Relaxed structures: R-3m SrSn2As2(0001) on Fm-3m InTe(111)

1 cell of SrSn2As2(0001) on 1 of InTe(111), with [11-20] along [10-1]; the film is strained by +3.6% and +3.6% in the plane and −3.7% along its normal. The learned potential PET-MAD placed the film on the substrate, for up to three pairs of terminations. DFT then relaxed up to 6 Å on each side of the interface, with the rest of the substrate held and the rest of the film rigid, and the same atoms of each slab alone.

The interface (4 As, 4 In, 4 Sn, 2 Sr and 4 Te atoms), relaxed in r2SCAN+rVV10:
18
Lattice="4.3823 0 0 -2.1911 3.7952 0 0 0 43.2" pbc="T T F"
Te 2.189 1.25 6.921
In 2.191 3.779 8.302
Te -0.002 2.533 10.398
In 2.191 1.265 12.063
Te 0 0 13.852
In -0.022 2.539 15.686
Te 2.154 1.281 17.5
In 4.36 0.006 19.308
Sn 0.048 2.493 21.344
As 2.245 1.225 22.658
Sr -2.161 3.768 24.552
As 0.018 2.509 26.465
Sn 2.208 1.243 27.761
Sn -2.172 3.773 29.906
As 0.019 2.508 31.202
Sr 2.21 1.248 33.112
As -2.173 3.778 34.998
Sn 0.017 2.511 36.331

The slab of Fm-3m InTe(111) alone (4 In and 4 Te atoms), relaxed in r2SCAN+rVV10:
8
Lattice="4.3823 0 0 -2.1911 3.7952 0 0 0 25.6" pbc="T T F"
Te 2.189 1.25 6.553
In 2.191 3.779 7.934
Te -0.002 2.533 10.029
In 2.191 1.265 11.695
Te 0 0 13.484
In 0.009 2.522 15.316
Te 2.189 1.265 17.132
In -2.153 3.77 19.043

The strained slab of R-3m SrSn2As2(0001) alone (4 As, 4 Sn and 2 Sr atoms), relaxed in r2SCAN+rVV10:
10
Lattice="4.3823 0 0 -2.1911 3.7952 0 0 0 28" pbc="T T F"
Sn -0.013 2.519 6.447
As 2.175 1.256 7.798
Sr 2.179 3.784 9.709
As -0.019 2.523 11.63
Sn 2.171 1.257 12.926
Sn 2.172 3.787 15.072
As -0.019 2.522 16.367
Sr 2.173 1.262 18.277
As 2.171 3.791 20.164
Sn -0.021 2.524 21.497

The interface (4 As, 4 In, 4 Sn, 2 Sr and 4 Te atoms), relaxed in r2SCAN+rVV10:
18
Lattice="4.3823 0 0 -2.1911 3.7952 0 0 0 43.2" pbc="T T F"
In 0.006 2.531 6.642
Te 2.192 1.264 8.587
In -2.189 3.793 10.388
Te 0 2.53 12.213
In 2.191 1.265 14.002
Te 2.183 3.795 15.743
In -0.019 2.514 17.671
Te 2.167 1.249 19.152
Sn 2.186 3.755 21.57
As -0.003 2.489 22.904
Sr 2.193 1.22 24.785
As 2.189 3.751 26.721
Sn -0.003 2.485 28.017
Sn 2.19 1.22 30.162
As 2.19 3.75 31.458
Sr -0.001 2.49 33.367
As 2.189 1.225 35.254
Sn 2.188 3.753 36.587

The slab of Fm-3m InTe(111) alone (4 In and 4 Te atoms), relaxed in r2SCAN+rVV10:
8
Lattice="4.3823 0 0 -2.1911 3.7952 0 0 0 25.6" pbc="T T F"
In 0.006 2.531 6.546
Te 2.192 1.264 8.492
In -2.189 3.793 10.293
Te 0 2.53 12.118
In 2.191 1.265 13.907
Te 4.365 0.009 15.572
In 0.042 2.498 17.647
Te 2.227 1.237 19.045
